Relaxed structures: P42/mnm IrO2(100) on Fm-3m CaO(100)

5 cells of IrO2(100) on 6 of CaO(100), with [012] along [01-3]; the film is strained by +1.7% and −4.0% in the plane and +1.1% along its normal. The learned potential PET-MAD placed the film on the substrate, for up to three pairs of terminations. DFT then relaxed up to 6 Å on each side of the interface, with the rest of the substrate held and the rest of the film rigid, and the same atoms of each slab alone.

The interface (48 Ca, 30 Ir and 108 O atoms), relaxed in r2SCAN+rVV10:
186
Lattice="3.3892 6.7783 0 -6.7783 6.7783 0 0 0 46.08" pbc="T T F"
O -0.001 3.386 6.697
Ca -1.694 5.081 6.666
Ca 1.696 5.081 6.666
O -3.39 6.775 6.697
O -0.001 6.775 6.697
O 3.389 6.775 6.697
Ca -5.083 8.47 6.666
Ca -1.694 8.47 6.666
Ca 1.696 8.47 6.666
O -3.39 10.165 6.697
O -0.001 10.165 6.697
Ca -1.694 11.859 6.666
Ca -3.388 3.388 9.032
Ca 0.001 3.388 9.032
O -1.695 5.084 9.042
O 1.694 5.084 9.042
Ca -6.778 6.777 9.032
Ca -3.389 6.777 9.032
Ca 0.001 6.777 9.032
O -5.085 8.473 9.042
O -1.695 8.473 9.042
O 1.694 8.473 9.042
Ca -3.389 10.166 9.032
O -1.695 11.862 9.042
O 0 0 11.423
Ca -1.695 1.695 11.423
O -3.389 3.389 11.423
O 0 3.389 11.423
Ca -5.084 5.084 11.423
Ca -1.695 5.084 11.423
Ca 1.695 5.084 11.423
O -3.389 6.778 11.423
O 0 6.778 11.423
Ca -5.084 8.473 11.423
Ca -1.695 8.473 11.423
O -3.389 10.168 11.423
Ca 0 0 13.82
O -1.695 1.695 13.82
Ca -3.389 3.389 13.82
Ca 0 3.389 13.82
O -5.084 5.084 13.82
O -1.695 5.084 13.82
O 1.695 5.084 13.82
Ca -3.389 6.778 13.82
Ca 0 6.778 13.82
O -5.084 8.473 13.82
O -1.695 8.473 13.82
Ca -3.389 10.168 13.82
O 0 0 16.216
Ca -1.695 1.695 16.216
O -3.389 3.389 16.216
O 0 3.389 16.216
Ca -5.084 5.084 16.216
Ca -1.695 5.084 16.216
Ca 1.695 5.084 16.216
O -3.389 6.778 16.216
O 0 6.778 16.216
Ca -5.084 8.473 16.216
Ca -1.695 8.473 16.216
O -3.389 10.168 16.216
Ca 0 0 18.613
O -1.695 1.695 18.613
Ca -3.389 3.389 18.613
Ca 0 3.389 18.613
O -5.084 5.084 18.613
O -1.695 5.084 18.613
O 1.695 5.084 18.613
Ca -3.389 6.778 18.613
Ca 0 6.778 18.613
O -5.084 8.473 18.613
O -1.695 8.473 18.613
Ca -3.389 10.168 18.613
Ca -1.684 1.691 20.991
O -3.383 3.382 21.01
O 0.013 3.384 21.018
Ca -5.078 5.077 20.993
Ca -1.685 5.085 21.028
Ca 1.682 5.09 21.009
O -6.753 6.778 21.013
O -3.383 6.782 21.026
O -0.019 6.791 21.035
Ca -5.071 8.475 21.027
Ca -1.711 8.48 21.015
O -3.412 10.171 21.035
O -1.652 1.657 23.261
O 1.657 5.151 23.312
O -1.737 8.545 23.349
O -1.669 11.8 23.273
O -1.687 5.067 23.381
Ca -6.74 6.78 23.381
Ca 0.005 10.126 23.38
Ca -0.026 3.371 23.454
Ca -3.36 6.746 23.463
Ca 0.011 6.841 23.452
O -5.054 8.457 23.461
Ca -3.431 10.205 23.468
O -5.562 6.109 25.636
O -2.707 7.207 25.715
O 0.029 8.673 25.657
O -0.603 3.17 25.777
O 2.154 4.415 25.83
Ir -4.428 7.343 26.606
Ir -1.688 8.627 26.589
Ir -2.336 3.214 26.658
Ir 0.399 4.551 26.68
Ir -3.738 12.687 26.694
O -0.764 10.203 27.427
O -1.42 4.778 27.465
O 1.24 6.189 27.462
O -6.219 7.511 27.472
O -3.485 8.865 27.461
O -3.836 6.148 28.057
O -1.128 7.544 28.11
O -1.797 2.102 28.15
O 0.919 3.462 28.195
O -3.154 11.566 28.163
Ir 0 1.88 28.938
Ir -2.034 5.964 28.891
Ir 0.665 7.325 28.924
Ir -4.051 9.998 28.934
Ir -1.341 11.367 28.901
O -2.958 4.447 29.774
O -0.277 5.817 29.8
O 2.438 7.148 29.796
O -5.005 8.499 29.802
O -2.275 9.865 29.797
O 2.111 4.444 30.348
O -5.342 5.803 30.332
O -2.644 7.17 30.322
O 0.071 8.527 30.347
O -0.604 3.095 30.355
Ir -2.369 3.241 31.206
Ir 0.342 4.593 31.206
Ir -4.399 7.296 31.207
Ir -1.69 8.656 31.209
Ir -3.722 12.721 31.206
O -1.412 4.716 32.095
O 1.299 6.072 32.095
O -6.157 7.428 32.095
O -3.446 8.783 32.095
O -0.734 10.139 32.095
O -1.749 2.006 32.587
O 0.962 3.361 32.587
O -3.782 6.073 32.587
O -1.071 7.428 32.587
O -3.105 11.495 32.587
Ir 0.006 1.888 33.471
Ir -2.028 5.955 33.471
Ir 0.683 7.311 33.471
Ir -4.061 10.022 33.471
Ir -1.35 11.378 33.471
O -2.988 4.484 34.37
O -0.277 5.84 34.37
O 2.435 7.196 34.37
O -5.021 8.551 34.37
O -2.31 9.907 34.37
O -0.614 3.125 34.845
O 2.098 4.48 34.845
O -5.359 5.836 34.845
O -2.647 7.192 34.845
O 0.064 8.547 34.845
Ir -2.369 3.248 35.747
Ir 0.342 4.604 35.747
Ir -4.403 7.315 35.747
Ir -1.692 8.671 35.747
Ir -3.725 12.738 35.747
O -1.415 4.726 36.646
O 1.296 6.082 36.646
O -6.16 7.438 36.646
O -3.449 8.793 36.646
O -0.737 10.149 36.646
O -1.758 2.017 37.129
O 0.954 3.373 37.129
O -3.791 6.084 37.129
O -1.08 7.44 37.129
O -3.113 11.507 37.129
Ir 0.016 1.862 38.023
Ir -2.018 5.929 38.023
Ir 0.694 7.284 38.023
Ir -4.051 9.996 38.023
Ir -1.34 11.351 38.023
O -3.157 4.823 39.103
O -0.446 6.179 39.103
O 2.266 7.535 39.103
O -5.191 8.89 39.103
O -2.479 10.246 39.103

The strained slab of P42/mnm IrO2(100) alone (30 Ir and 60 O atoms), relaxed in r2SCAN+rVV10:
90
Lattice="3.3892 6.7783 0 -6.7783 6.7783 0 0 0 26.88" pbc="T T F"
O -0.673 3.246 6.8
O 2.038 4.602 6.799
O -5.418 5.958 6.8
O -2.707 7.313 6.799
O 0.004 8.669 6.799
Ir -2.343 3.195 7.745
Ir 0.369 4.551 7.745
Ir -4.376 7.262 7.745
Ir -1.665 8.617 7.745
Ir -3.699 12.684 7.745
O -1.446 4.79 8.553
O 1.265 6.147 8.552
O -6.191 7.501 8.553
O -3.48 8.858 8.552
O -0.769 10.213 8.552
O -1.793 2.096 9.252
O 0.918 3.452 9.252
O -3.827 6.163 9.252
O -1.115 7.519 9.252
O -3.149 11.586 9.252
Ir 0.017 1.866 10.02
Ir -2.016 5.933 10.02
Ir 0.695 7.289 10.02
Ir -4.05 10 10.02
Ir -1.339 11.356 10.02
O -2.956 4.423 10.893
O -0.244 5.779 10.893
O 2.467 7.135 10.893
O -4.989 8.49 10.893
O -2.277 9.846 10.893
O -0.588 3.077 11.449
O 2.123 4.433 11.449
O -5.333 5.789 11.449
O -2.621 7.144 11.448
O 0.09 8.5 11.449
Ir -2.354 3.219 12.311
Ir 0.358 4.575 12.311
Ir -4.387 7.286 12.311
Ir -1.676 8.642 12.311
Ir -3.709 12.709 12.311
O -1.399 4.701 13.199
O 1.312 6.057 13.199
O -6.144 7.413 13.199
O -3.432 8.768 13.199
O -0.721 10.124 13.199
O -1.736 1.991 13.691
O 0.976 3.346 13.691
O -3.769 6.058 13.691
O -1.058 7.413 13.691
O -3.091 11.48 13.691
Ir 0.019 1.873 14.575
Ir -2.015 5.94 14.575
Ir 0.697 7.296 14.575
Ir -4.048 10.007 14.575
Ir -1.337 11.363 14.575
O -2.974 4.469 15.474
O -0.263 5.825 15.474
O 2.448 7.181 15.474
O -5.008 8.536 15.474
O -2.297 9.892 15.474
O -0.6 3.11 15.949
O 2.111 4.465 15.949
O -5.345 5.821 15.949
O -2.634 7.177 15.949
O 0.078 8.532 15.949
Ir -2.356 3.233 16.851
Ir 0.355 4.589 16.851
Ir -4.389 7.3 16.851
Ir -1.678 8.656 16.851
Ir -3.712 12.723 16.851
O -1.402 4.711 17.75
O 1.309 6.067 17.75
O -6.147 7.423 17.75
O -3.436 8.778 17.75
O -0.724 10.134 17.75
O -1.744 2.002 18.233
O 0.967 3.358 18.233
O -3.778 6.069 18.233
O -1.066 7.425 18.233
O -3.1 11.492 18.233
Ir 0.029 1.847 19.127
Ir -2.004 5.914 19.127
Ir 0.707 7.269 19.127
Ir -4.038 9.981 19.127
Ir -1.326 11.336 19.127
O -3.144 4.808 20.207
O -0.432 6.164 20.207
O 2.279 7.519 20.207
O -5.177 8.875 20.207
O -2.466 10.231 20.207
